Relaxed structures: ZrS3 on antimonene

In the stack, the two sheets are strained by up to about 3% to share a cell.

The stack (S60Sb26Zr20), relaxed in r2SCAN+rVV10:
106
Lattice="10.8527 0 0 -4.3716 17.241 0 0 0 25.1124" pbc="T T F"
Sb 0.007 0.003 7.006
Sb 3.844 1.34 7.002
Sb 7.692 2.657 6.997
Sb 0.668 3.977 7.004
Sb 4.502 5.316 7.001
Sb 8.35 6.642 6.997
Sb 1.334 7.955 7.007
Sb 5.164 9.291 7.002
Sb -1.85 10.62 6.995
Sb 1.996 11.935 7.006
Sb 5.83 13.267 7.008
Sb -1.19 14.6 6.996
Sb 2.657 15.914 7
Sb 6.168 0.876 8.618
Sb 10.004 2.199 8.643
Sb 2.991 3.537 8.637
Sb 6.827 4.859 8.618
Sb -0.188 6.174 8.635
Sb 3.655 7.512 8.641
Sb 7.487 8.841 8.628
Sb 0.466 10.155 8.625
Sb 4.316 11.486 8.642
Sb -2.698 12.819 8.634
Sb 1.128 14.137 8.621
Sb 4.972 15.464 8.642
Sb -2.039 16.799 8.633
S 7.685 0.438 12.181
S 5.754 1.156 12.231
S 2.909 2.149 12.2
S 0.98 2.878 12.195
S 8.981 3.891 12.178
S 7.046 4.6 12.241
S 4.207 5.609 12.184
S 2.272 6.32 12.197
S -0.565 7.343 12.206
S 8.348 8.041 12.213
S 5.501 9.058 12.185
S 3.565 9.77 12.199
S 0.733 10.785 12.224
S -1.205 11.49 12.186
S 6.797 12.498 12.203
S 4.866 13.224 12.201
S 2.025 14.231 12.208
S 0.091 14.946 12.197
S -2.758 15.938 12.213
S 6.169 16.676 12.197
Zr 1.299 0.79 13.761
Zr 7.381 2.515 13.764
Zr 2.597 4.237 13.757
Zr 8.675 5.963 13.765
Zr 3.892 7.687 13.755
Zr -0.888 9.416 13.764
Zr 5.185 11.138 13.758
Zr 0.406 12.864 13.762
Zr 6.481 14.585 13.762
Zr 1.708 16.31 13.761
S 9.765 1.654 14.684
S 4.985 3.377 14.687
S 0.209 5.101 14.687
S 6.283 6.827 14.687
S 1.505 8.55 14.686
S 7.577 10.275 14.685
S 2.799 11.999 14.686
S -1.98 13.722 14.687
S 4.097 15.448 14.687
S -0.682 17.17 14.686
S 6.729 0.79 15.624
S 1.951 2.516 15.621
S 8.027 4.239 15.626
S 3.246 5.964 15.619
S -1.532 7.688 15.625
S 4.543 9.411 15.618
S -0.236 11.138 15.624
S 5.839 12.859 15.622
S 1.06 14.585 15.625
S -3.719 16.308 15.624
Zr 4.34 1.653 16.548
Zr -0.438 3.377 16.548
Zr 5.635 5.101 16.548
Zr 0.858 6.826 16.548
Zr 6.931 8.549 16.547
Zr 2.153 10.274 16.547
Zr -2.624 11.997 16.548
Zr 3.449 13.722 16.548
Zr -1.327 15.446 16.549
Zr 4.745 17.169 16.548
S 2.727 0.288 18.106
S -0.115 1.292 18.1
S 8.805 2.011 18.107
S 5.957 3.016 18.102
S 4.024 3.734 18.108
S 1.182 4.741 18.1
S -0.751 5.459 18.108
S 7.251 6.465 18.102
S 5.318 7.182 18.108
S 2.475 8.191 18.102
S 0.542 8.908 18.106
S -2.301 9.912 18.1
S 6.619 10.631 18.106
S 3.771 11.636 18.101
S 1.838 12.354 18.109
S -1.004 13.361 18.1
S -2.937 14.079 18.108
S 5.065 15.085 18.102
S 3.132 15.803 18.109
S 0.289 16.812 18.102
